Relaxed structures from a DFT study of these cases:
- the sublimation In2(CH2SiMe3)4(OiPr)2(s) → In2(CH2SiMe3)4(OiPr)2(g) (CH2SiMe3 has SMILES C[Si](C)(C)[CH2-]); molecular crystal, 2 formula units per primitive cell
- the sublimation 1/2 In2(CH2SiMe3)4(OiPr)2(s) → InC11H29OSi2(g) (CH2SiMe3 has SMILES C[Si](C)(C)[CH2-]); molecular crystal, 2 formula units per primitive cell
- solid In2(CH2SiMe3)4(OiPr)2 (CH2SiMe3 has SMILES C[Si](C)(C)[CH2-]); molecular crystal, 2 formula units per primitive cell
- gaseous In2(CH2SiMe3)4(OiPr)2 (CH2SiMe3 has SMILES C[Si](C)(C)[CH2-]); 2 formula units per primitive cell
- gaseous InC11H29OSi2, the monomer of In2(CH2SiMe3)4(OiPr)2 (CH2SiMe3 has SMILES C[Si](C)(C)[CH2-]); 2 formula units per primitive cell

They can include metastable forms, forms that only their symmetry keeps from distorting, and reference structures, such as a clean host or a free molecule. Many lattices were held, and may come from another functional.

The crystal (InC11H29OSi2), relaxed in rev-vdW-DF2 with the lattice free:
{"group": "P-1", "cell": {"a": 9.56, "b": 10.009, "c": 18.907, "alpha": 96.63, "beta": 91.77, "gamma": 105.86}, "sites": [["C", "2i", 0.0156, 0.2779, 0.0071], ["C", "2i", 0.052, 0.3183, 0.361], ["C", "2i", 0.0976, 0.0899, 0.575], ["C", "2i", 0.1002, 0.1019, 0.8767], ["C", "2i", 0.1364, 0.2933, 0.2046], ["C", "2i", 0.1486, 0.2797, 0.6798], ["C", "2i", 0.1815, 0.1462, 0.6469], ["C", "2i", 0.1859, 0.7183, 0.2184], ["C", "2i", 0.231, 0.1169, 0.309], ["C", "2i", 0.244, 0.7816, 0.4482], ["C", "2i", 0.2451, 0.4161, 0.9096], ["C", "2i", 0.2742, 0.5525, 0.5368], ["C", "2i", 0.2827, 0.635, 0.7654], ["C", "2i", 0.3098, 0.2115, 0.0091], ["C", "2i", 0.3205, 0.7959, 0.8814], ["C", "2i", 0.3266, 0.7866, 0.8005], ["C", "2i", 0.3415, 0.9079, 0.1129], ["C", "2i", 0.3587, 0.6036, 0.105], ["C", "2i", 0.367, 0.8599, 0.6053], ["C", "2i", 0.3706, 0.4356, 0.3245], ["C", "2i", 0.4528, 0.2438, 0.5103], ["C", "2i", 0.481, 0.1796, 0.7688], ["H", "2i", 0.0073, 0.1123, 0.8437], ["H", "2i", 0.0204, 0.941, 0.418], ["H", "2i", 0.0314, 0.2601, 0.6875], ["H", "2i", 0.0323, 0.2131, 0.1886], ["H", "2i", 0.0346, 0.4225, 0.3584], ["H", "2i", 0.0462, 0.8208, 0.9747], ["H", "2i", 0.0594, 0.3536, 0.0551], ["H", "2i", 0.0619, 0.6817, 0.0226], ["H", "2i", 0.0657, 0.9994, 0.8968], ["H", "2i", 0.086, 0.6798, 0.1825], ["H", "2i", 0.0864, 0.316, 0.4171], ["H", "2i", 0.1205, 0.3956, 0.1962], ["H", "2i", 0.1213, 0.1694, 0.5379], ["H", "2i", 0.1279, 0.9977, 0.5495], ["H", "2i", 0.1299, 0.7654, 0.4622], ["H", "2i", 0.1308, 0.0311, 0.2931], ["H", "2i", 0.1596, 0.5351, 0.5504], ["H", "2i", 0.1596, 0.4408, 0.8772], ["H", "2i", 0.1682, 0.584, 0.7748], ["H", "2i", 0.1769, 0.811, 0.2535], ["H", "2i", 0.1811, 0.3627, 0.6451], ["H", "2i", 0.1884, 0.6363, 0.2523], ["H", "2i", 0.2087, 0.3195, 0.7322], ["H", "2i", 0.211, 0.7398, 0.8954], ["H", "2i", 0.2188, 0.2732, 0.1683], ["H", "2i", 0.2364, 0.8785, 0.0812], ["H", "2i", 0.2428, 0.7132, 0.3979], ["H", "2i", 0.2548, 0.5622, 0.0723], ["H", "2i", 0.2612, 0.1224, 0.0383], ["H", "2i", 0.2652, 0.1094, 0.3644], ["H", "2i", 0.2755, 0.4795, 0.4886], ["H", "2i", 0.286, 0.891, 0.4372], ["H", "2i", 0.2906, 0.5066, 0.9507], ["H", "2i", 0.2943, 0.6284, 0.7073], ["H", "2i", 0.3, 0.1701, 0.6391], ["H", "2i", 0.3177, 0.1002, 0.2748], ["H", "2i", 0.333, 0.407, 0.8745], ["H", "2i", 0.3345, 0.5239, 0.5806], ["H", "2i", 0.3449, 0.9058, 0.9061], ["H", "2i", 0.3484, 0.0063, 0.1476], ["H", "2i", 0.3514, 0.5755, 0.7874], ["H", "2i", 0.3535, 0.5395, 0.3215], ["H", "2i", 0.3617, 0.3026, 0.049], ["H", "2i", 0.3723, 0.5199, 0.1355], ["H", "2i", 0.3839, 0.2748, 0.471], ["H", "2i", 0.3968, 0.1846, 0.9784], ["H", "2i", 0.3986, 0.1344, 0.5177], ["H", "2i", 0.4008, 0.75, 0.9048], ["H", "2i", 0.404, 0.9711, 0.5966], ["H", "2i", 0.4135, 0.4352, 0.3793], ["H", "2i", 0.4284, 0.9304, 0.0753], ["H", "2i", 0.4402, 0.8374, 0.7875], ["H", "2i", 0.4457, 0.844, 0.6453], ["H", "2i", 0.4471, 0.6247, 0.0683], ["H", "2i", 0.4555, 0.31, 0.5615], ["H", "2i", 0.4558, 0.4242, 0.2881], ["H", "2i", 0.4716, 0.271, 0.7432], ["H", "2i", 0.4951, 0.1008, 0.7256], ["In", "2i", 0.1629, 0.831, 0.6586], ["In", "2i", 0.2622, 0.0842, 0.8005], ["O", "2i", 0.1431, 0.0413, 0.6944], ["O", "2i", 0.2303, 0.8583, 0.7727], ["Si", "2i", 0.1667, 0.2502, 0.9502], ["Si", "2i", 0.1955, 0.2906, 0.3002], ["Si", "2i", 0.355, 0.7643, 0.1669], ["Si", "2i", 0.3584, 0.7396, 0.5209]]}

A free molecule (22 C, 58 H, 2 In, 2 O and 4 Si atoms), relaxed in rev-vdW-DF2:
88
pbc="F F F"
H -0.856 4.478 0.939
H -1.863 3.487 -0.155
H -0.115 3.705 -0.477
H -1.536 3.036 2.979
H -2.608 2.112 1.881
H -1.391 1.267 2.876
H 2.047 -2.473 -3.594
H 0.289 -2.134 -3.561
H 1.472 -0.793 -3.527
H 1.8 -3.994 -1.532
H 0.042 -3.656 -1.474
H 1.068 -3.351 -0.044
H 0.44 2.429 1.589
H 2.269 -1.541 -1.281
H 1.868 5.102 -3.921
H 0.526 4.133 -3.275
H 1.612 5.007 -2.165
H 2.896 2.57 -5.496
H 1.527 1.65 -4.836
H 3.191 1.051 -4.622
H 4.794 4.169 -3.671
H 5.194 2.672 -2.794
H 4.618 4.097 -1.901
H -3.695 -1.977 -2.587
H -2.415 -1.753 -3.803
H -2.005 -1.695 -2.071
H -4.725 0.4 -0.914
H -4.031 2.026 -1.114
H -3.076 0.751 -0.319
H -5.298 0.311 -3.968
H -3.979 0.56 -5.137
H -4.573 1.924 -4.162
H -0.739 -5.15 3.272
H -0.794 -4.88 1.515
H 0.303 -3.916 2.533
H -3.799 -4.755 3.479
H -4.567 -3.296 2.807
H -3.876 -4.518 1.716
H -1.936 -2.973 5.219
H -2.712 -1.522 4.545
H -0.944 -1.699 4.478
H 1.561 0.871 5.503
H 0.207 0.413 4.45
H 1.291 1.742 3.977
H 2.536 -2.134 5.424
H 2.898 -2.901 3.862
H 1.213 -2.565 4.32
H 4.453 0.188 4.836
H 4.879 -0.547 3.272
H 4.302 1.133 3.336
H 2.848 0.933 -1.523
H 2.273 2.359 -0.633
H -1.088 1.091 -4.127
H -1.679 2.455 -3.164
H -2.206 -2.258 0.372
H -2.707 -1.005 1.526
H 2.546 -1.404 1.284
H 2.287 0.347 1.22
O -0.627 1.162 0.323
O 0.254 -1.019 -1.124
C -0.87 3.571 0.315
C -1.587 2.179 2.289
C 1.269 -1.817 -3.17
C 1.033 -3.303 -1.145
C -0.58 2.329 1.153
C 1.274 -1.881 -1.645
C 1.575 4.426 -3.102
C 2.567 1.96 -4.64
C 4.492 3.521 -2.832
C -2.771 -1.42 -2.813
C -3.794 0.948 -1.13
C -4.349 0.846 -4.139
C -0.699 -4.374 2.49
C -3.73 -4.001 2.678
C -1.896 -2.247 4.391
C 1.257 0.747 4.451
C 2.24 -2.171 4.363
C 4.169 0.13 3.773
C 2.204 1.827 -1.599
C -1.488 1.367 -3.135
C -1.982 -1.821 1.361
C 1.977 -0.576 1.743
Si 2.713 2.923 -3.023
Si -3.083 0.438 -2.798
Si -2.073 -3.1 2.717
Si 2.392 -0.471 3.564
In 0.148 1.09 -1.731
In -0.073 -0.839 1.057

A free molecule (22 C, 58 H, 2 In, 2 O and 4 Si atoms), relaxed in rev-vdW-DF2:
88
pbc="F F F"
H -4.227 1.546 1.105
H -3.311 0.376 2.098
H -3.702 0.008 0.39
H -2.485 3.401 1.58
H -1.627 2.236 2.636
H -0.761 3.061 1.311
H 1.86 -3.976 -2.035
H 1.632 -3.836 -0.265
H 0.242 -3.659 -1.375
H 3.657 -2.134 -1.961
H 3.436 -1.974 -0.191
H 3.266 -0.549 -1.256
H -2.217 1.863 -0.362
H 1.238 -1.566 -2.306
H -3.484 -5.213 -2.449
H -1.88 -4.58 -2.878
H -2.393 -4.632 -1.172
H -4.947 -3.266 -4.33
H -3.372 -2.642 -4.877
H -4.607 -1.52 -4.264
H -4.549 -2.683 -0.105
H -5.692 -3.243 -1.346
H -5.331 -1.509 -1.193
H -0.446 -3.716 5.468
H -2.115 -3.735 4.852
H -0.919 -4.886 4.214
H 1.879 -2.669 3.681
H 1.554 -2.182 1.989
H 1.432 -3.893 2.469
H -0.213 -0.688 4.78
H -1.892 -0.714 4.19
H -0.594 -0.113 3.13
H 5.535 2.707 0.302
H 5.107 0.988 0.452
H 4.178 2.048 -0.635
H 5.336 3.071 3.374
H 3.867 2.567 4.245
H 4.945 1.342 3.539
H 3.621 4.899 1.543
H 2.157 4.391 2.416
H 2.232 4.249 0.646
H -0.328 5.47 -1.832
H 0.075 4.45 -0.436
H -1.34 4.061 -1.443
H 2.976 3.952 -1.529
H 2.611 5.027 -2.895
H 3.201 3.377 -3.196
H 0.164 4.593 -4.699
H 0.731 2.947 -5.067
H -0.913 3.2 -4.442
H -1.309 -1.516 -2.723
H -2.55 -0.407 -2.102
H -1.516 -3.916 1.327
H -2.71 -2.769 1.955
H 2.484 0.149 2.021
H 1.375 1.422 2.573
H 1.446 0.99 -2.679
H -0.287 1.13 -2.34
O -1.046 0.485 0.675
O 0.862 -1.269 -0.275
C -3.41 0.808 1.09
C -1.722 2.607 1.603
C 1.315 -3.44 -1.243
C 3.072 -1.632 -1.174
C -2.096 1.46 0.668
C 1.584 -1.939 -1.316
C -2.739 -4.439 -2.202
C -4.164 -2.518 -4.121
C -4.887 -2.517 -1.141
C -1.059 -3.85 4.562
C 1.242 -2.858 2.801
C -0.841 -0.868 3.892
C 4.688 2.002 0.341
C 4.509 2.341 3.379
C 2.82 4.142 1.571
C -0.301 4.428 -1.472
C 2.551 3.983 -2.544
C 0.131 3.544 -4.363
C -2.155 -1.435 -2.018
C -1.641 -2.883 1.7
C 2.123 1.169 1.802
C 0.701 1.561 -2.095
Si -3.473 -2.709 -2.376
Si -0.578 -2.609 3.222
Si 3.524 2.403 1.772
Si 0.773 3.362 -2.598
In -1.295 -1.587 -0.011
In 0.992 0.927 -0.032

A free molecule (11 C, 29 H, 1 In, 1 O and 2 Si atoms), relaxed in rev-vdW-DF2:
44
pbc="F F F"
H -0.188 4.288 -0.622
H -1.613 3.204 -0.668
H -0.303 2.908 0.505
H 0.259 3.82 -3.139
H -1.183 2.76 -3.177
H 0.403 2.124 -3.688
H 1.266 2.386 -1.363
H 1.801 -1.451 4.447
H 1.069 -1.924 2.898
H 2.837 -1.939 3.087
H 0.241 1.288 4.313
H -0.482 0.784 2.773
H 0.4 2.325 2.878
H 3.297 1.255 4.751
H 3.51 2.323 3.343
H 4.395 0.783 3.431
H -3.886 -0.967 -2.28
H -3.694 -1.058 -0.514
H -2.678 0.066 -1.466
H -1.561 -2.085 -4.162
H -0.066 -2.684 -3.41
H -0.484 -0.947 -3.314
H -3.357 -4.035 -2.565
H -3.194 -4.165 -0.797
H -1.893 -4.756 -1.857
H 2.411 1.456 0.536
H 3.128 -0.175 0.636
H -1.165 -2.261 0.727
H 0.091 -3.022 -0.261
O -0.302 0.997 -1.405
In 0.533 -0.365 -0.133
C -0.521 3.242 -0.522
C -0.1 2.792 -2.973
C 0.168 2.335 -1.541
C 1.919 -1.39 3.353
C 0.397 1.278 3.222
C 3.433 1.27 3.657
C -3.147 -0.931 -1.463
C -0.896 -1.969 -3.29
C -2.643 -3.959 -1.729
C 2.254 0.435 0.92
C -0.63 -2.187 -0.236
Si 2.009 0.403 2.78
Si -1.833 -2.255 -1.683

A free molecule (11 C, 29 H, 1 In, 1 O and 2 Si atoms), relaxed in rev-vdW-DF2:
44
pbc="F F F"
H 1.817 -0.112 4.117
H 3.026 -0.071 2.807
H 2.734 1.391 3.791
H -0.403 1.191 3.821
H -0.693 2.077 2.3
H 0.507 2.692 3.473
H 1.628 1.563 1.55
H 0.818 0.067 -4.034
H -0.525 0.118 -2.868
H -0.312 1.44 -4.031
H 3.182 3.322 -2.433
H 1.957 3.519 -3.71
H 3.144 2.196 -3.81
H -0.312 3.432 -1.587
H 0.889 3.249 -0.288
H -0.44 2.08 -0.44
H -3.04 -2.238 2.499
H -1.71 -3.42 2.495
H -1.342 -1.673 2.499
H -3.696 -0.592 -0.117
H -2.557 -0.647 -1.478
H -2.069 0.086 0.079
H -4.172 -3.635 -0.107
H -2.796 -4.763 -0.138
H -3.149 -3.752 -1.559
H 2.939 -0.231 -1.815
H 2.957 0.875 -0.412
H 0.224 -3.516 0.172
H -0.216 -2.937 -1.452
O 0.541 -0.213 1.781
In 0.977 -0.937 -0.079
C 2.251 0.517 3.323
C 0.08 1.78 3.025
C 1.157 0.94 2.343
C 0.232 0.734 -3.382
C 2.513 2.775 -3.117
C 0.274 2.694 -1.014
C -2.03 -2.439 2.107
C -2.637 -0.74 -0.382
C -3.135 -3.764 -0.457
C 2.308 0.39 -1.159
C -0.252 -2.687 -0.379
Si 1.341 1.65 -2.163
Si -2.014 -2.413 0.231
